Relaxed structures: amorphous Ba0.5Ti0.5O0.91N0.39 on 4H-SiC

The learned potential PET-MAD made the insulator by melting and quenching. DFT then relaxed each cell, the stacks only partly.

A periodic stack with two interfaces, and hydrogen caps where the channel is cut (Ba21C120H24N20O45Si120Ti21), relaxed in r2SCAN:
371
Lattice="9.2284 5.328 0 -9.2284 5.328 0 0 0 48.5998" pbc="T T T"
Si 1.533 2.707 0.063
Si -9.216 5.32 0.058
Si 4.592 7.993 0.059
Si 4.619 2.669 0.353
C 0.011 1.78 0.648
C -4.609 4.45 0.621
C -1.539 4.458 0.584
C 4.624 4.451 0.62
C -6.155 7.1 0.638
C -3.056 7.103 0.589
C -0.003 7.11 0.607
C 3.064 7.096 0.625
C 6.147 7.102 0.629
C 1.551 9.739 0.614
C -1.543 9.758 0.569
C 1.522 4.454 0.651
Si -3.072 1.773 2.5
Si -0.004 1.781 2.518
Si -4.612 4.439 2.505
Si -1.54 4.44 2.482
Si 1.528 4.446 2.515
Si 4.619 4.45 2.536
Si -3.062 7.101 2.529
Si 0.002 7.109 2.487
Si 3.067 7.103 2.502
Si -1.538 9.764 2.48
Si 1.544 9.752 2.496
Si -6.158 7.098 2.551
C -1.538 0.888 3.142
C 1.538 0.888 3.142
C -6.152 3.552 3.142
C -3.076 3.552 3.142
C 0 3.552 3.142
C 3.076 3.552 3.142
C 6.152 3.552 3.142
C -4.614 6.216 3.142
C -1.538 6.216 3.142
C 1.538 6.216 3.142
C 4.614 6.216 3.142
C 0 8.88 3.142
Si -1.538 0.888 5.036
Si 1.538 0.888 5.036
Si -6.152 3.552 5.036
Si -3.076 3.552 5.036
Si 0 3.552 5.036
Si 3.076 3.552 5.036
Si 6.152 3.552 5.036
Si -4.614 6.216 5.036
Si -1.538 6.216 5.036
Si 1.538 6.216 5.036
Si 4.614 6.216 5.036
Si 0 8.88 5.036
C -3.076 1.776 5.666
C 0 1.776 5.666
C 3.076 1.776 5.666
C -7.69 4.44 5.666
C -4.614 4.44 5.666
C -1.538 4.44 5.666
C 1.538 4.44 5.666
C 4.614 4.44 5.666
C 7.69 4.44 5.666
C -3.076 7.104 5.666
C 0 7.104 5.666
C 3.076 7.104 5.666
Si -3.076 1.776 7.554
Si 0 1.776 7.554
Si 3.076 1.776 7.554
Si -7.69 4.44 7.554
Si -4.614 4.44 7.554
Si -1.538 4.44 7.554
Si 1.538 4.44 7.554
Si 4.614 4.44 7.554
Si 7.69 4.44 7.554
Si -3.076 7.104 7.554
Si 0 7.104 7.554
Si 3.076 7.104 7.554
C 0 0 8.178
C -4.614 2.664 8.178
C -1.538 2.664 8.178
C 1.538 2.664 8.178
C 4.614 2.664 8.178
C -6.152 5.328 8.178
C -3.076 5.328 8.178
C 0 5.328 8.178
C 3.076 5.328 8.178
C 6.152 5.328 8.178
C -1.538 7.992 8.178
C 1.538 7.992 8.178
Si 0 0 10.071
Si -4.614 2.664 10.071
Si -1.538 2.664 10.071
Si 1.538 2.664 10.071
Si 4.614 2.664 10.071
Si -6.152 5.328 10.071
Si -3.076 5.328 10.071
Si 0 5.328 10.071
Si 3.076 5.328 10.071
Si 6.152 5.328 10.071
Si -1.538 7.992 10.071
Si 1.538 7.992 10.071
C -3.076 1.776 10.702
C 0 1.776 10.702
C 3.076 1.776 10.702
C -7.69 4.44 10.702
C -4.614 4.44 10.702
C -1.538 4.44 10.702
C 1.538 4.44 10.702
C 4.614 4.44 10.702
C 7.69 4.44 10.702
C -3.076 7.104 10.702
C 0 7.104 10.702
C 3.076 7.104 10.702
H -3.076 1.776 11.772
H 0 1.776 11.772
H 3.076 1.776 11.772
H -7.69 4.44 11.772
H -4.614 4.44 11.772
H -1.538 4.44 11.772
H 1.538 4.44 11.772
H 4.614 4.44 11.772
H 7.69 4.44 11.772
H -3.076 7.104 11.772
H 0 7.104 11.772
H 3.076 7.104 11.772
H -3.076 1.776 15.632
H 0 1.776 15.632
H 3.076 1.776 15.632
H -7.69 4.44 15.632
H -4.614 4.44 15.632
H -1.538 4.44 15.632
H 1.538 4.44 15.632
H 4.614 4.44 15.632
H 7.69 4.44 15.632
H -3.076 7.104 15.632
H 0 7.104 15.632
H 3.076 7.104 15.632
C -3.076 1.776 16.702
C 0 1.776 16.702
C 3.076 1.776 16.702
C -7.69 4.44 16.702
C -4.614 4.44 16.702
C -1.538 4.44 16.702
C 1.538 4.44 16.702
C 4.614 4.44 16.702
C 7.69 4.44 16.702
C -3.076 7.104 16.702
C 0 7.104 16.702
C 3.076 7.104 16.702
Si 0 0 17.333
Si -4.614 2.664 17.333
Si -1.538 2.664 17.333
Si 1.538 2.664 17.333
Si 4.614 2.664 17.333
Si -6.152 5.328 17.333
Si -3.076 5.328 17.333
Si 0 5.328 17.333
Si 3.076 5.328 17.333
Si 6.152 5.328 17.333
Si -1.538 7.992 17.333
Si 1.538 7.992 17.333
C 0 0 19.227
C -4.614 2.664 19.227
C -1.538 2.664 19.227
C 1.538 2.664 19.227
C 4.614 2.664 19.227
C -6.152 5.328 19.227
C -3.076 5.328 19.227
C 0 5.328 19.227
C 3.076 5.328 19.227
C 6.152 5.328 19.227
C -1.538 7.992 19.227
C 1.538 7.992 19.227
Si -3.076 1.776 19.85
Si 0 1.776 19.85
Si 3.076 1.776 19.85
Si -7.69 4.44 19.85
Si -4.614 4.44 19.85
Si -1.538 4.44 19.85
Si 1.538 4.44 19.85
Si 4.614 4.44 19.85
Si 7.69 4.44 19.85
Si -3.076 7.104 19.85
Si 0 7.104 19.85
Si 3.076 7.104 19.85
C -3.076 1.776 21.738
C 0 1.776 21.738
C 3.076 1.776 21.738
C -7.69 4.44 21.738
C -4.614 4.44 21.738
C -1.538 4.44 21.738
C 1.538 4.44 21.738
C 4.614 4.44 21.738
C 7.69 4.44 21.738
C -3.076 7.104 21.738
C 0 7.104 21.738
C 3.076 7.104 21.738
Si -1.538 0.888 22.369
Si 1.538 0.888 22.369
Si -6.152 3.552 22.369
Si -3.076 3.552 22.369
Si 0 3.552 22.369
Si 3.076 3.552 22.369
Si 6.152 3.552 22.369
Si -4.614 6.216 22.369
Si -1.538 6.216 22.369
Si 1.538 6.216 22.369
Si 4.614 6.216 22.369
Si 0 8.88 22.369
C -1.538 0.888 24.262
C 1.538 0.888 24.262
C -6.152 3.552 24.262
C -3.076 3.552 24.262
C 0 3.552 24.262
C 3.076 3.552 24.262
C 6.152 3.552 24.262
C -4.614 6.216 24.262
C -1.538 6.216 24.262
C 1.538 6.216 24.262
C 4.614 6.216 24.262
C 0 8.88 24.262
Si 1.555 4.434 24.84
Si -0.002 7.118 24.841
Si -0.008 1.763 24.877
Si 3.072 1.778 24.918
Si -7.686 4.441 24.872
Si -4.611 4.442 24.93
Si -1.559 4.436 24.87
Si 4.621 4.448 24.93
Si -3.083 7.101 24.919
Si 3.09 7.111 24.89
Si 6.152 7.092 24.926
Si -1.543 9.757 24.897
C -0.031 1.753 26.735
C -7.686 4.438 26.734
C 3.05 1.8 26.82
C -4.607 4.435 26.839
C -1.568 4.441 26.838
C 1.558 4.436 26.751
C 4.616 4.463 26.837
C -3.085 7.086 26.798
C 0.005 7.114 26.766
C 3.088 7.12 26.767
C 6.158 7.082 26.832
C -1.524 9.718 26.763
Si 0.002 5.322 26.945
Si 1.56 8.013 27.341
Si -1.54 2.635 27.434
Si 1.458 2.655 27.399
Si -6.167 5.338 27.406
Si 3.08 5.373 27.436
Si 0 10.622 27.354
Si 4.622 2.677 27.468
Si 6.215 5.28 27.494
Si -1.564 7.955 27.477
Si 4.632 7.973 27.486
Si -3.125 5.359 27.581
O 1.108 2.824 28.983
O -6.271 5.31 29.016
O 1.526 8.039 29.002
O -1.477 2.667 29.069
O 6.492 5.15 29.085
O 2.882 5.532 29.054
N 0.056 10.596 29.082
N -1.486 7.793 29.188
N 4.591 7.905 29.235
N -4.499 8.015 29.151
N -3.156 5.359 29.332
Ti -0.29 1.522 30.03
Ba -0.096 5.351 30.009
Ti 2.895 7.423 30.099
Ti -3.363 7.205 30.259
Ti -1.238 9.314 30.253
Ti -4.251 4.085 30.412
Ti -7.564 4.78 30.352
Ba 2.859 3.269 30.661
O 1.353 1.104 31.084
N -6.07 3.712 31.051
Ba 5.416 5.815 31.248
O -1.281 0.861 31.344
O 0.331 9.088 31.273
O -2.498 8.797 31.478
O 2.579 6.316 31.607
O -3.294 3.359 31.834
N -4.394 6.778 31.855
N 0.261 4.661 32.363
Ti 1.855 5.253 33.075
Ba -2.033 5.79 33.28
Ba 0.488 2.125 33.428
N 2.989 3.654 33.361
Ti -5.245 7.344 33.521
Ba 2.826 8.604 33.569
Ti -3.26 2.712 33.718
O 4.75 6.724 33.784
Ba -1.552 9.384 34.212
O -6.526 6.084 34.302
N -1.795 1.974 34.533
O -3.811 4.228 34.514
N 1.743 6.238 34.704
O -3.962 7.81 34.707
O -1.144 7.008 35.398
N 0.962 9.045 35.526
Ba 4.158 4.947 35.563
Ti -7.499 5.451 35.854
Ti 0.615 7.2 35.875
N 0.347 1.285 36.261
Ti -1.576 1.501 36.324
O 6.883 5.177 36.412
Ba -3.605 5.851 36.546
O -2.734 2.785 37.233
O -6.307 5.471 37.221
O 0.855 6.965 37.751
Ba -0.899 9.267 38.42
Ba 1.478 2.116 38.651
O -0.513 4.136 38.663
O -3.495 7.796 38.827
O -1.038 1.413 38.916
Ti -2.156 3.276 38.875
Ba -6.188 3.601 38.966
O -3.324 4.86 39.049
Ti 0.715 5.535 39.055
N 2.258 4.679 39.464
Ti -3.883 6.4 39.893
O -5.638 6.24 40.101
O 1.036 9.484 40.169
Ba 4.788 4.381 40.404
N -2.864 2.49 40.513
Ti -1.459 1.285 40.707
O 0.125 6.097 40.678
O 7.271 4.872 41.054
O -3.142 6.818 41.577
O -0.116 2.144 41.675
Ba 1.355 4.368 42.063
Ba -7.4 5.715 42.078
Ba -0.717 7.959 42.059
O 3.658 3.086 42.522
Ba -2.84 3.965 42.681
Ti -4.365 7.106 43.039
O -4.962 5.374 43.254
O 0.572 8.286 44.325
O -3.325 2.082 44.431
O 1.19 0.919 44.511
O 1.641 5.758 44.468
N -3.436 7.773 44.462
O -1.119 5.97 44.551
Ba 4.095 4.665 45.034
Ba -6.021 3.55 45.074
Ba 7.926 4.649 45.065
Ba -0.052 3.602 45.213
Ti 0.55 6.822 45.465
Ti -2.419 6.696 45.698
Ti 1.566 0.939 46.249
Ti -3.124 1.904 46.245
N -1.493 7.869 46.745
N 6.076 5.432 46.788
N -1.571 2.645 46.871
N -6.213 5.394 46.853
O 0.066 5.423 46.927
O -3.16 5.473 46.901
O 1.511 7.826 46.882
O 1.574 2.647 47.005
O -4.636 2.706 47.014
O 3.034 5.213 47.003
O -9.111 5.379 47.014
Si -3.088 5.318 48.537
Si 6.158 5.337 48.491
Si -1.501 7.987 48.472
Si 1.532 7.952 48.526
Si -1.531 2.669 48.567
Si -6.141 5.303 48.553
Si 3.052 5.319 48.574
Si 0.007 5.351 48.551

A periodic stack with two interfaces, and hydrogen caps where the channel is cut (Ba21C120H24N20O45Si120Ti21), relaxed in r2SCAN:
371
Lattice="9.2284 5.328 0 -9.2284 5.328 0 0 0 48.2383" pbc="T T T"
Si -1.509 2.615 0.024
Si -4.583 2.668 0.025
Si -9.194 5.308 0.142
Si 4.6 2.672 0.336
C 3.063 1.777 0.632
C -1.532 4.427 0.594
C 1.549 4.426 0.644
C 7.676 4.445 0.619
C -4.609 4.453 0.607
C 4.601 4.457 0.606
C -3.074 7.093 0.569
C -0.014 7.086 0.599
C 3.07 7.123 0.568
C 6.156 7.086 0.648
C 0.013 1.758 0.686
C -7.656 4.434 0.678
Si 0 1.779 2.54
Si 3.067 1.774 2.547
Si -7.677 4.432 2.531
Si -4.613 4.438 2.497
Si -1.538 4.434 2.489
Si 1.537 4.438 2.507
Si 4.609 4.45 2.537
Si 7.688 4.443 2.506
Si -3.068 7.095 2.53
Si 0 7.1 2.486
Si 3.068 7.109 2.487
Si 6.158 7.099 2.514
C -1.538 0.888 3.142
C 1.538 0.888 3.142
C -6.152 3.552 3.142
C -3.076 3.552 3.142
C 0 3.552 3.142
C 3.076 3.552 3.142
C 6.152 3.552 3.142
C -4.614 6.216 3.142
C -1.538 6.216 3.142
C 1.538 6.216 3.142
C 4.614 6.216 3.142
C 0 8.88 3.142
Si -1.538 0.888 5.036
Si 1.538 0.888 5.036
Si -6.152 3.552 5.036
Si -3.076 3.552 5.036
Si 0 3.552 5.036
Si 3.076 3.552 5.036
Si 6.152 3.552 5.036
Si -4.614 6.216 5.036
Si -1.538 6.216 5.036
Si 1.538 6.216 5.036
Si 4.614 6.216 5.036
Si 0 8.88 5.036
C -3.076 1.776 5.666
C 0 1.776 5.666
C 3.076 1.776 5.666
C -7.69 4.44 5.666
C -4.614 4.44 5.666
C -1.538 4.44 5.666
C 1.538 4.44 5.666
C 4.614 4.44 5.666
C 7.69 4.44 5.666
C -3.076 7.104 5.666
C 0 7.104 5.666
C 3.076 7.104 5.666
Si -3.076 1.776 7.554
Si 0 1.776 7.554
Si 3.076 1.776 7.554
Si -7.69 4.44 7.554
Si -4.614 4.44 7.554
Si -1.538 4.44 7.554
Si 1.538 4.44 7.554
Si 4.614 4.44 7.554
Si 7.69 4.44 7.554
Si -3.076 7.104 7.554
Si 0 7.104 7.554
Si 3.076 7.104 7.554
C 0 0 8.178
C -4.614 2.664 8.178
C -1.538 2.664 8.178
C 1.538 2.664 8.178
C 4.614 2.664 8.178
C -6.152 5.328 8.178
C -3.076 5.328 8.178
C 0 5.328 8.178
C 3.076 5.328 8.178
C 6.152 5.328 8.178
C -1.538 7.992 8.178
C 1.538 7.992 8.178
Si 0 0 10.071
Si -4.614 2.664 10.071
Si -1.538 2.664 10.071
Si 1.538 2.664 10.071
Si 4.614 2.664 10.071
Si -6.152 5.328 10.071
Si -3.076 5.328 10.071
Si 0 5.328 10.071
Si 3.076 5.328 10.071
Si 6.152 5.328 10.071
Si -1.538 7.992 10.071
Si 1.538 7.992 10.071
C -3.076 1.776 10.702
C 0 1.776 10.702
C 3.076 1.776 10.702
C -7.69 4.44 10.702
C -4.614 4.44 10.702
C -1.538 4.44 10.702
C 1.538 4.44 10.702
C 4.614 4.44 10.702
C 7.69 4.44 10.702
C -3.076 7.104 10.702
C 0 7.104 10.702
C 3.076 7.104 10.702
H -3.076 1.776 11.772
H 0 1.776 11.772
H 3.076 1.776 11.772
H -7.69 4.44 11.772
H -4.614 4.44 11.772
H -1.538 4.44 11.772
H 1.538 4.44 11.772
H 4.614 4.44 11.772
H 7.69 4.44 11.772
H -3.076 7.104 11.772
H 0 7.104 11.772
H 3.076 7.104 11.772
H -3.076 1.776 15.632
H 0 1.776 15.632
H 3.076 1.776 15.632
H -7.69 4.44 15.632
H -4.614 4.44 15.632
H -1.538 4.44 15.632
H 1.538 4.44 15.632
H 4.614 4.44 15.632
H 7.69 4.44 15.632
H -3.076 7.104 15.632
H 0 7.104 15.632
H 3.076 7.104 15.632
C -3.076 1.776 16.702
C 0 1.776 16.702
C 3.076 1.776 16.702
C -7.69 4.44 16.702
C -4.614 4.44 16.702
C -1.538 4.44 16.702
C 1.538 4.44 16.702
C 4.614 4.44 16.702
C 7.69 4.44 16.702
C -3.076 7.104 16.702
C 0 7.104 16.702
C 3.076 7.104 16.702
Si 0 0 17.333
Si -4.614 2.664 17.333
Si -1.538 2.664 17.333
Si 1.538 2.664 17.333
Si 4.614 2.664 17.333
Si -6.152 5.328 17.333
Si -3.076 5.328 17.333
Si 0 5.328 17.333
Si 3.076 5.328 17.333
Si 6.152 5.328 17.333
Si -1.538 7.992 17.333
Si 1.538 7.992 17.333
C 0 0 19.227
C -4.614 2.664 19.227
C -1.538 2.664 19.227
C 1.538 2.664 19.227
C 4.614 2.664 19.227
C -6.152 5.328 19.227
C -3.076 5.328 19.227
C 0 5.328 19.227
C 3.076 5.328 19.227
C 6.152 5.328 19.227
C -1.538 7.992 19.227
C 1.538 7.992 19.227
Si -3.076 1.776 19.85
Si 0 1.776 19.85
Si 3.076 1.776 19.85
Si -7.69 4.44 19.85
Si -4.614 4.44 19.85
Si -1.538 4.44 19.85
Si 1.538 4.44 19.85
Si 4.614 4.44 19.85
Si 7.69 4.44 19.85
Si -3.076 7.104 19.85
Si 0 7.104 19.85
Si 3.076 7.104 19.85
C -3.076 1.776 21.738
C 0 1.776 21.738
C 3.076 1.776 21.738
C -7.69 4.44 21.738
C -4.614 4.44 21.738
C -1.538 4.44 21.738
C 1.538 4.44 21.738
C 4.614 4.44 21.738
C 7.69 4.44 21.738
C -3.076 7.104 21.738
C 0 7.104 21.738
C 3.076 7.104 21.738
Si -1.538 0.888 22.369
Si 1.538 0.888 22.369
Si -6.152 3.552 22.369
Si -3.076 3.552 22.369
Si 0 3.552 22.369
Si 3.076 3.552 22.369
Si 6.152 3.552 22.369
Si -4.614 6.216 22.369
Si -1.538 6.216 22.369
Si 1.538 6.216 22.369
Si 4.614 6.216 22.369
Si 0 8.88 22.369
C -1.538 0.888 24.262
C 1.538 0.888 24.262
C -6.152 3.552 24.262
C -3.076 3.552 24.262
C 0 3.552 24.262
C 3.076 3.552 24.262
C 6.152 3.552 24.262
C -4.614 6.216 24.262
C -1.538 6.216 24.262
C 1.538 6.216 24.262
C 4.614 6.216 24.262
C 0 8.88 24.262
Si -1.538 4.458 24.841
Si 6.138 7.101 24.846
Si 0.01 1.764 24.851
Si 3.075 1.775 24.907
Si -4.62 4.443 24.913
Si 1.543 4.442 24.884
Si 4.616 4.437 24.886
Si -3.088 7.11 24.919
Si 0.008 7.11 24.903
Si 3.082 7.11 24.91
Si -1.535 9.748 24.917
Si 1.533 9.758 24.932
C 4.613 4.452 26.739
C -3.083 1.784 26.75
C -0.001 1.763 26.777
C 3.044 1.77 26.795
C -4.614 4.446 26.791
C 1.535 4.436 26.752
C -1.531 4.473 26.771
C -3.102 7.118 26.81
C 0.015 7.104 26.776
C 3.106 7.111 26.786
C -1.536 9.732 26.797
C 1.524 9.759 26.845
Si -1.542 2.679 26.933
Si 1.52 2.679 27.418
Si 4.564 2.699 27.416
Si -6.159 5.322 27.436
Si 0.033 5.346 27.37
Si 3.088 5.334 27.369
Si 6.157 5.311 27.382
Si -3.092 5.353 27.443
Si -4.606 2.676 27.511
Si -1.532 7.946 27.479
Si 1.57 7.958 27.459
Si -0.041 10.629 27.488
O 4.348 2.864 29.02
O 2.952 5.269 28.986
O 0.013 5.37 29.032
O 6.174 5.463 28.957
O -0.114 0.119 29.092
O 1.408 2.724 29.055
O -6.082 5.245 29.082
O -1.515 7.741 29.088
O 1.649 7.804 29.087
N -4.465 2.759 29.209
N -2.986 5.297 29.151
Ti -4.537 4.447 29.9
Ba -1.769 2.051 30.084
Ti 2.787 3.445 30.123
Ti 1.391 6.087 30.158
Ti -1.575 5.885 30.323
Ba 6.142 3.715 30.614
Ba 1.287 9.763 30.819
O -1.181 4.326 31.197
N 2.195 4.829 31.286
O 3.172 2.328 31.479
N 0.517 7.113 31.496
O -4.648 4.208 31.685
O 6.133 6.006 31.836
N -2.332 6.738 31.848
Ba 3.83 7.045 32.042
Ti -0.884 7.546 32.688
Ba 1.126 3.044 33.138
N -1.255 9.472 33.092
Ba -2.466 4.444 33.309
O -1.249 1.903 33.547
Ti 6.85 5.856 33.462
Ba -4.598 7.423 33.485
N 5.23 6.639 34.353
N -6.74 6.464 34.505
O 3.038 8.645 34.523
N -0.92 7.204 34.568
O 3.62 4.218 34.843
Ti -1.085 9.041 34.935
Ti -6.96 4.911 35.303
Ti -4.645 2.705 35.378
Ba 1.36 6.072 35.427
O 0.534 3.734 35.642
N 6.602 4.618 35.601
O 0.46 9.785 35.69
O -3.345 3.905 35.758
Ti 4.827 5.21 35.777
Ba -1.303 2.112 36.291
Ba 2.495 2.672 36.791
N 4.357 7.023 36.93
O -6.352 5.175 37.045
O 4.227 4.515 37.535
O 1.769 6.042 38.019
Ba -4.137 4.34 38.228
Ba 1.014 9.114 38.156
O -0.532 0.531 38.366
Ti 3.549 6.186 38.445
Ba 6.367 4.248 38.844
O -1.699 3.112 39.004
O 3.207 7.997 39.458
Ba -0.067 5.245 39.559
O -2.006 7.147 39.587
Ti -0.626 1.795 39.667
O 4.5 5.647 39.976
O 0.847 2.656 40.354
O -3.981 5.169 40.677
O 0.993 9.421 40.761
Ti 2.154 8.048 41.024
O -1.526 1.117 41.079
Ti -2.8 6.492 41.109
Ba -3.753 2.417 41.389
N 1.379 6.434 41.53
Ba -6.344 5.918 41.745
O -3.741 7.855 41.856
Ba -1.278 9.526 42.23
Ba 3.398 4.435 42.301
N -1.423 5.894 42.347
O 3.257 8.666 42.29
Ba -0.51 3.08 42.753
Ti 0.284 6.351 43.048
O 5.488 5.277 43.403
N 1.106 4.881 43.941
O 0.129 8.042 43.984
N 1.117 1.396 44.109
O -5.386 5.868 44.075
N -2.929 2.611 44.174
Ba -3.255 7.204 44.521
N 8.006 5.274 44.647
O 3.351 3.226 44.797
Ti 6.297 5.986 44.809
Ba 3.121 8.699 44.802
Ti 2.688 1.565 45.128
Ti -0.109 1.322 45.547
Ti 1.695 4.356 45.612
Ti -0.261 8.929 45.62
Ti -2.83 3.428 45.782
N -1.473 2.434 46.538
N 1.4 2.542 46.507
O -3.022 5.241 46.515
N -1.556 8.09 46.472
O -4.387 2.741 46.627
O 0.202 5.139 46.585
O 5.925 5.337 46.568
O 2.961 5.372 46.572
O -6.157 5.498 46.59
O 1.308 8.192 46.589
O -9.031 5.229 46.743
Si 1.504 2.656 48.213
Si -6.149 5.336 48.199
Si -3.065 5.301 48.169
Si 0.028 5.296 48.184
Si 3.039 5.345 48.195
Si 6.14 5.337 48.169
Si -1.528 8.008 48.17
Si 1.496 8.014 48.208
